Relaxed structures from a DFT study of Si on As's site at the Ga core of the 30° Shockley partial in GaAs (F-43m)

They can include metastable forms and reference structures, such as a clean host or a free molecule. Learned potentials proposed many of the starting structures, and made any amorphous part.

The defect in the perfect supercell (As287Ga288Si), relaxed in r2SCAN:
576
Lattice="20.8284 -19.6372 0 20.8284 19.6372 0 0 0 16.0337" pbc="T T T"
As 20.828 -17.182 -0.001
Ga 23.14 -16.364 0
As 16.2 -13.91 0
As 23.142 -13.909 0
Ga 18.513 -13.093 0
Ga 25.455 -13.09 0
As 11.571 -10.637 0
As 18.514 -10.637 0
As 25.456 -10.636 0.001
Ga 13.885 -9.82 0
Ga 20.828 -9.819 0
Ga 27.77 -9.816 0
As 13.885 -7.363 0
As 20.828 -7.364 0
As 27.774 -7.362 0
Ga 9.256 -6.546 0
Ga 16.2 -6.546 0
Ga 23.143 -6.546 0
As 9.257 -4.09 0
As 16.2 -4.09 0
As 23.143 -4.091 0
As 30.094 -4.084 0.009
Ga 4.626 -3.272 0
Ga 11.57 -3.272 0
Ga 18.515 -3.273 0
Ga 25.46 -3.276 -0.001
As 4.627 -0.817 -0.001
As 11.571 -0.816 0
As 18.515 -0.818 0
As 25.461 -0.82 0
As 32.398 -0.833 0.006
Ga 6.941 0.001 0
Ga 13.885 0.001 0
Ga 20.831 -0.001 0
As 34.715 2.449 -0.001
As 6.942 2.456 0
As 13.885 2.457 0
As 20.83 2.455 -0.001
As 27.775 2.451 -0.001
Ga 9.255 3.275 0
Ga 16.2 3.274 0
Ga 23.145 3.272 0
Ga 30.09 3.268 -0.001
Ga 37.026 3.269 -0.001
As 9.256 5.729 0
As 16.2 5.729 0
As 23.144 5.727 -0.001
As 30.086 5.726 -0.001
Ga 18.514 6.549 0
Ga 25.458 6.545 0
Ga 32.4 6.543 0
Ga 11.57 6.55 0.001
As 11.572 9.004 -0.001
As 18.512 9.003 -0.001
As 25.457 9 -0.001
Ga 13.887 9.826 0.005
Ga 20.826 9.821 0
Ga 27.77 9.818 0
As 20.826 12.275 -0.002
As 27.77 12.274 -0.001
Ga 16.187 13.101 0.002
Ga 23.139 13.092 0
As 23.142 15.547 -0.001
Ga 18.508 16.36 0.004
Ga 20.824 19.636 0
Ga 19.668 -16.367 2.003
As 19.67 -13.911 2.004
As 26.614 -13.908 2.004
Ga 15.042 -13.093 2.004
Ga 21.984 -13.092 2.004
As 15.042 -10.637 2.004
As 21.985 -10.637 2.004
As 28.929 -10.634 2.004
Ga 10.414 -9.82 2.004
Ga 17.357 -9.819 2.004
Ga 24.299 -9.818 2.004
Ga 31.243 -9.811 2.002
As 10.414 -7.363 2.004
As 17.356 -7.364 2.004
As 24.3 -7.364 2.005
As 31.246 -7.357 2
Ga 12.727 -6.546 2.004
Ga 19.671 -6.546 2.005
Ga 26.615 -6.546 2.003
Ga 33.566 -6.538 1.996
As 5.785 -4.09 2.004
As 12.728 -4.09 2.004
As 19.671 -4.091 2.004
As 26.611 -4.091 2.007
As 33.547 -4.084 2
Ga 8.099 -3.272 2.004
Ga 15.042 -3.273 2.004
Ga 21.986 -3.274 2.005
Ga 28.929 -3.28 2
Ga 35.866 -3.286 1.994
As 1.157 -0.818 2.004
As 8.099 -0.817 2.004
As 15.043 -0.817 2.004
As 21.987 -0.819 2.004
As 28.932 -0.821 2.004
As 35.869 -0.824 1.998
Ga 3.469 0.001 2.004
Ga 10.413 0.001 2.004
Ga 17.358 0 2.004
Ga 24.303 -0.003 2.003
Ga 31.249 -0.003 1.998
Ga 38.18 -0.006 2.001
As 3.471 2.456 2.004
As 10.414 2.457 2.004
As 17.358 2.456 2.004
As 24.302 2.453 2.003
As 31.243 2.456 2.006
As 38.184 2.452 2.003
Ga 5.784 3.275 2.004
Ga 12.728 3.275 2.004
Ga 19.672 3.274 2.004
Ga 26.617 3.269 2.003
Ga 33.558 3.268 2.001
As 12.728 5.73 2.004
As 19.672 5.729 2.003
As 26.615 5.726 2.004
As 33.557 5.726 2.004
Ga 8.099 6.55 2.004
Ga 15.043 6.545 2.006
Ga 21.986 6.546 2.004
Ga 28.929 6.544 2.004
As 15.044 8.998 2.006
As 21.985 9.001 2.003
As 28.928 9 2.003
Ga 17.355 9.822 2.005
Ga 24.299 9.819 2.004
As 17.356 12.276 2.002
As 24.299 12.274 2.003
Ga 19.668 13.092 2.005
Ga 26.612 13.092 2.004
As 19.676 15.547 2.005
Ga 21.986 16.364 2.006
As 20.827 -17.183 4.008
Ga 23.14 -16.364 4.008
As 16.199 -13.911 4.008
As 23.142 -13.909 4.008
Ga 18.513 -13.093 4.008
Ga 25.456 -13.09 4.008
As 11.571 -10.637 4.008
As 18.513 -10.637 4.008
As 25.457 -10.636 4.008
Ga 13.885 -9.82 4.008
Ga 20.827 -9.819 4.009
Ga 27.772 -9.816 4.008
As 13.885 -7.363 4.008
As 20.828 -7.364 4.009
As 27.773 -7.362 4.008
Ga 9.256 -6.546 4.008
Ga 16.199 -6.546 4.008
Ga 23.143 -6.546 4.009
Ga 30.09 -6.545 4.005
As 9.257 -4.09 4.008
As 16.199 -4.09 4.008
As 23.14 -4.091 4.01
As 30.088 -4.09 4.008
As 37.027 -4.091 4.005
Ga 4.628 -3.272 4.009
Ga 11.571 -3.272 4.008
Ga 18.514 -3.273 4.008
Ga 25.456 -3.276 4.009
Ga 32.408 -3.281 4.005
As 4.628 -0.817 4.008
As 11.571 -0.817 4.008
As 18.515 -0.818 4.008
As 25.459 -0.82 4.008
As 32.4 -0.821 4.007
As 39.341 -0.82 4.006
Ga 6.941 0.002 4.009
Ga 13.885 0.001 4.008
Ga 20.83 0 4.008
Ga 27.775 -0.005 4.007
Ga 34.715 -0.008 4.003
As 6.943 2.457 4.008
As 13.886 2.457 4.008
As 20.83 2.455 4.008
As 27.773 2.452 4.008
As 34.714 2.451 4.007
Ga 9.256 3.276 4.009
Ga 16.201 3.273 4.009
Ga 23.145 3.272 4.008
Ga 30.087 3.272 4.009
Ga 37.027 3.268 4.007
As 9.257 5.73 4.008
As 16.201 5.727 4.01
As 23.144 5.727 4.007
As 30.086 5.728 4.009
Ga 18.515 6.547 4.008
Ga 25.458 6.545 4.008
Ga 32.4 6.543 4.008
Ga 11.571 6.55 4.008
As 11.572 9.004 4.007
As 18.515 9.001 4.008
As 25.457 9 4.008
Ga 13.887 9.822 4.009
Ga 20.828 9.819 4.009
Ga 27.771 9.819 4.008
As 13.885 12.275 4.007
As 20.829 12.273 4.008
As 27.771 12.274 4.008
Ga 16.199 13.092 4.008
Ga 23.142 13.092 4.008
As 23.145 15.547 4.009
Ga 18.512 16.36 4.007
Ga 20.825 19.635 4.008
Ga 19.669 -16.366 6.012
As 19.671 -13.91 6.012
As 26.614 -13.908 6.013
Ga 15.042 -13.094 6.012
Ga 21.984 -13.091 6.013
As 15.042 -10.637 6.012
As 21.985 -10.636 6.012
As 28.929 -10.634 6.013
Ga 10.414 -9.819 6.013
Ga 17.356 -9.82 6.013
Ga 24.3 -9.818 6.013
As 10.414 -7.363 6.012
As 17.356 -7.364 6.012
As 24.3 -7.363 6.013
As 31.244 -7.36 6.013
Ga 12.728 -6.546 6.013
Ga 19.671 -6.546 6.013
Ga 26.617 -6.546 6.014
Ga 33.561 -6.545 6.014
As 5.787 -4.09 6.012
As 12.728 -4.09 6.012
As 19.669 -4.091 6.013
As 26.614 -4.091 6.013
As 33.557 -4.09 6.013
Ga 8.1 -3.272 6.013
Ga 15.042 -3.273 6.013
Ga 21.983 -3.274 6.013
Ga 28.933 -3.278 6.013
Ga 35.872 -3.278 6.013
As 1.156 -0.818 6.012
As 8.1 -0.816 6.012
As 15.043 -0.817 6.012
As 21.986 -0.818 6.012
As 28.931 -0.821 6.013
As 35.87 -0.821 6.012
Ga 3.469 0.001 6.013
Ga 10.414 0.002 6.013
Ga 17.358 -0.001 6.013
Ga 24.302 -0.002 6.013
Ga 31.248 -0.005 6.013
Ga 38.183 -0.005 6.012
As 3.471 2.456 6.012
As 10.414 2.457 6.013
As 17.358 2.454 6.013
As 24.301 2.454 6.012
As 31.243 2.453 6.012
As 38.184 2.452 6.012
Ga 5.784 3.275 6.013
Ga 12.728 3.276 6.013
Ga 19.673 3.273 6.013
Ga 26.616 3.271 6.013
Ga 33.558 3.268 6.012
As 12.729 5.731 6.013
As 19.673 5.728 6.012
As 26.615 5.727 6.012
As 33.557 5.725 6.012
Ga 8.1 6.549 6.013
Ga 15.043 6.548 6.013
Ga 21.987 6.546 6.013
Ga 28.928 6.546 6.013
As 15.043 9.002 6.013
As 21.987 9 6.012
As 28.928 9.002 6.012
Ga 10.416 9.823 6.013
Ga 17.357 9.82 6.013
Ga 24.3 9.819 6.013
As 17.357 12.274 6.013
As 24.3 12.274 6.012
Ga 19.67 13.091 6.013
Ga 26.613 13.092 6.013
As 19.671 15.546 6.012
Ga 21.984 16.364 6.013
As 20.827 -17.183 8.017
Ga 23.14 -16.364 8.017
As 16.199 -13.911 8.016
As 23.142 -13.909 8.017
Ga 18.513 -13.093 8.017
Ga 25.456 -13.09 8.017
As 11.571 -10.637 8.016
As 18.514 -10.637 8.016
As 25.457 -10.635 8.017
Ga 13.885 -9.82 8.017
Ga 20.828 -9.819 8.017
Ga 27.772 -9.816 8.018
As 13.885 -7.363 8.016
As 20.828 -7.364 8.016
As 27.774 -7.362 8.018
Ga 9.256 -6.546 8.017
Ga 16.199 -6.546 8.017
Ga 23.143 -6.546 8.017
Ga 30.09 -6.545 8.022
As 9.257 -4.09 8.017
As 16.199 -4.09 8.017
As 23.14 -4.091 8.016
As 30.088 -4.09 8.019
As 37.028 -4.09 8.019
Ga 4.629 -3.272 8.016
Ga 11.571 -3.272 8.017
Ga 18.514 -3.273 8.018
Ga 25.456 -3.276 8.017
Ga 32.408 -3.281 8.021
As 4.628 -0.817 8.016
As 11.571 -0.817 8.017
As 18.515 -0.818 8.017
As 25.459 -0.82 8.016
As 32.4 -0.821 8.018
As 39.341 -0.82 8.018
Ga 6.941 0.002 8.017
Ga 13.885 0.001 8.017
Ga 20.83 0 8.017
Ga 27.775 -0.005 8.019
Ga 34.715 -0.008 8.021
As 6.943 2.457 8.017
As 13.886 2.457 8.017
As 20.83 2.455 8.017
As 27.773 2.453 8.016
As 34.714 2.451 8.017
Ga 9.256 3.276 8.017
Ga 16.201 3.273 8.017
Ga 23.145 3.272 8.018
Ga 30.087 3.272 8.016
Ga 37.027 3.269 8.017
As 9.257 5.73 8.017
As 16.201 5.727 8.016
As 23.144 5.727 8.017
As 30.086 5.729 8.016
Ga 18.515 6.547 8.017
Ga 25.458 6.545 8.017
Ga 32.4 6.543 8.017
Ga 11.571 6.55 8.017
As 11.572 9.004 8.018
As 18.515 9.001 8.017
As 25.457 9 8.017
Ga 13.887 9.822 8.018
Ga 20.828 9.819 8.016
Ga 27.771 9.819 8.017
As 13.886 12.275 8.02
As 20.829 12.274 8.017
As 27.771 12.274 8.017
Ga 16.2 13.092 8.018
Ga 23.142 13.092 8.017
As 23.145 15.547 8.015
Ga 18.512 16.361 8.018
Ga 20.825 19.636 8.017
Ga 19.668 -16.366 10.021
As 19.67 -13.91 10.021
As 26.614 -13.908 10.021
Ga 15.042 -13.093 10.021
Ga 21.984 -13.091 10.021
As 15.043 -10.637 10.02
As 21.985 -10.636 10.021
As 28.929 -10.634 10.023
Ga 10.414 -9.82 10.021
Ga 17.357 -9.819 10.021
Ga 24.299 -9.818 10.021
Ga 31.244 -9.811 10.024
As 10.414 -7.364 10.021
As 17.357 -7.363 10.021
As 24.3 -7.364 10.021
As 31.247 -7.357 10.027
Ga 12.728 -6.546 10.021
Ga 19.671 -6.546 10.021
Ga 26.615 -6.546 10.024
Ga 33.565 -6.537 10.031
As 5.786 -4.09 10.021
As 12.728 -4.09 10.021
As 19.671 -4.091 10.021
As 26.611 -4.091 10.019
As 33.547 -4.082 10.027
Ga 8.099 -3.272 10.021
Ga 15.042 -3.273 10.021
Ga 21.986 -3.274 10.022
Ga 28.929 -3.28 10.027
Ga 35.866 -3.286 10.031
As 1.157 -0.817 10.021
As 8.1 -0.816 10.021
As 15.043 -0.817 10.021
As 21.987 -0.818 10.021
As 28.932 -0.821 10.021
As 35.869 -0.824 10.026
Ga 3.469 0.001 10.021
Ga 10.413 0.001 10.021
Ga 17.358 0 10.022
Ga 24.303 -0.002 10.022
Ga 31.249 -0.003 10.027
Ga 38.18 -0.006 10.024
As 3.471 2.456 10.021
As 10.414 2.457 10.021
As 17.358 2.455 10.021
As 24.302 2.453 10.021
As 31.243 2.456 10.018
As 38.184 2.452 10.021
Ga 5.784 3.275 10.021
Ga 12.728 3.275 10.021
Ga 19.673 3.274 10.021
Ga 26.618 3.27 10.022
Ga 33.558 3.268 10.023
As 12.728 5.73 10.021
As 19.672 5.728 10.021
As 26.615 5.726 10.021
As 33.557 5.726 10.02
Ga 8.099 6.55 10.022
Ga 15.043 6.547 10.02
Ga 21.986 6.547 10.021
Ga 28.929 6.544 10.022
As 15.044 9 10.021
As 21.986 9.001 10.021
As 28.928 9 10.021
Ga 17.356 9.822 10.021
Ga 24.299 9.819 10.021
As 17.355 12.276 10.024
As 24.299 12.274 10.021
Ga 19.668 13.092 10.02
Ga 26.613 13.092 10.021
As 19.676 15.547 10.019
Ga 21.986 16.364 10.019
As 20.828 -17.182 12.025
Ga 23.14 -16.364 12.025
As 16.2 -13.91 12.025
As 23.142 -13.909 12.025
Ga 18.513 -13.092 12.025
Ga 25.455 -13.09 12.025
As 11.572 -10.637 12.025
As 18.514 -10.636 12.025
As 25.457 -10.636 12.025
Ga 13.885 -9.82 12.025
Ga 20.828 -9.819 12.025
Ga 27.771 -9.815 12.027
As 13.885 -7.364 12.025
As 20.828 -7.364 12.025
As 27.774 -7.362 12.026
Ga 9.256 -6.546 12.025
Ga 16.2 -6.546 12.025
Ga 23.143 -6.546 12.026
Ga 30.09 -6.537 12.037
As 9.257 -4.09 12.025
As 16.2 -4.09 12.025
As 23.143 -4.091 12.025
As 30.095 -4.084 12.017
As 37.033 -4.082 12.036
Ga 4.627 -3.272 12.025
Ga 11.57 -3.272 12.025
Ga 18.515 -3.273 12.026
Ga 25.46 -3.277 12.028
As 4.628 -0.817 12.025
As 11.571 -0.817 12.025
As 18.515 -0.818 12.025
As 25.461 -0.82 12.025
As 32.397 -0.832 12.018
As 39.343 -0.819 12.026
Ga 6.941 0.001 12.025
Ga 13.885 0.001 12.025
Ga 20.831 0 12.026
Ga 27.779 -0.008 12.028
Ga 34.708 -0.013 12.037
As 34.715 2.449 12.026
As 6.942 2.456 12.025
As 13.886 2.457 12.025
As 20.83 2.455 12.025
As 27.774 2.451 12.025
Ga 9.255 3.275 12.025
Ga 16.2 3.274 12.026
Ga 23.145 3.272 12.026
Ga 30.089 3.268 12.026
Ga 37.026 3.269 12.026
As 9.256 5.73 12.026
As 16.2 5.729 12.025
As 23.144 5.728 12.025
As 30.087 5.726 12.025
Ga 18.514 6.549 12.025
Ga 25.458 6.545 12.026
Ga 32.401 6.543 12.025
Ga 11.57 6.551 12.025
As 11.571 9.004 12.027
As 18.513 9.003 12.026
As 25.457 9.001 12.025
Ga 13.886 9.825 12.023
Ga 20.826 9.821 12.025
Ga 27.771 9.818 12.025
As 13.879 12.271 12.037
As 20.827 12.275 12.025
As 27.771 12.274 12.025
Ga 16.186 13.102 12.025
Ga 23.14 13.092 12.025
As 23.143 15.547 12.025
Ga 18.509 16.36 12.021
Ga 20.824 19.636 12.025
Ga 32.438 -3.306 12.091
Ga 19.67 -16.363 14.029
As 19.672 -13.908 14.029
As 26.611 -13.911 14.029
Ga 15.043 -13.094 14.029
Ga 21.985 -13.09 14.029
As 15.043 -10.637 14.029
As 21.986 -10.636 14.029
As 28.925 -10.639 14.03
Ga 10.414 -9.82 14.029
Ga 17.357 -9.819 14.029
Ga 24.3 -9.817 14.03
Ga 31.236 -9.812 14.03
As 10.414 -7.364 14.029
As 17.357 -7.363 14.029
As 24.3 -7.363 14.03
As 31.255 -7.368 14.03
Ga 12.728 -6.546 14.029
Ga 19.671 -6.546 14.03
Ga 26.616 -6.546 14.03
Ga 33.553 -6.47 14.03
As 5.785 -4.09 14.029
As 12.728 -4.09 14.029
As 19.671 -4.091 14.029
As 26.62 -4.091 14.03
Si 33.559 -4.09 14.03
Ga 8.099 -3.272 14.029
Ga 15.042 -3.273 14.03
Ga 21.987 -3.274 14.03
Ga 28.943 -3.286 14.03
Ga 35.797 -3.301 14.029
As 1.156 -0.818 14.029
As 8.099 -0.817 14.029
As 15.043 -0.817 14.029
As 21.988 -0.819 14.029
As 28.937 -0.825 14.029
As 35.883 -0.829 14.029
Ga 3.468 0 14.029
Ga 10.413 0.001 14.029
Ga 17.358 0 14.03
Ga 24.304 -0.003 14.03
Ga 31.258 -0.013 14.029
Ga 38.179 0 14.029
As 31.245 2.45 14.029
As 3.47 2.455 14.029
As 10.414 2.457 14.029
As 17.358 2.455 14.029
As 24.302 2.453 14.029
As 38.188 2.457 14.029
Ga 5.782 3.273 14.029
Ga 12.727 3.276 14.029
Ga 19.673 3.274 14.03
Ga 26.618 3.269 14.03
Ga 33.558 3.268 14.029
As 12.728 5.731 14.03
As 19.672 5.729 14.029
As 26.615 5.726 14.029
As 33.557 5.726 14.029
Ga 8.096 6.546 14.03
Ga 21.986 6.547 14.029
Ga 28.929 6.544 14.03
Ga 15.042 6.55 14.029
As 15.041 9.004 14.031
As 21.985 9.002 14.029
As 28.928 9 14.029
Ga 17.353 9.826 14.029
Ga 24.299 9.819 14.029
As 17.351 12.279 14.03
As 24.299 12.274 14.029
Ga 19.663 13.094 14.029
Ga 26.612 13.092 14.029
As 19.67 15.549 14.029
Ga 21.981 16.363 14.029
Ga 30.09 -6.538 16.023
As 37.032 -4.083 16.021
Ga 32.437 -3.307 15.97
As 39.342 -0.82 16.032
Ga 27.779 -0.008 16.031
Ga 34.708 -0.013 16.022
As 13.879 12.272 16.021
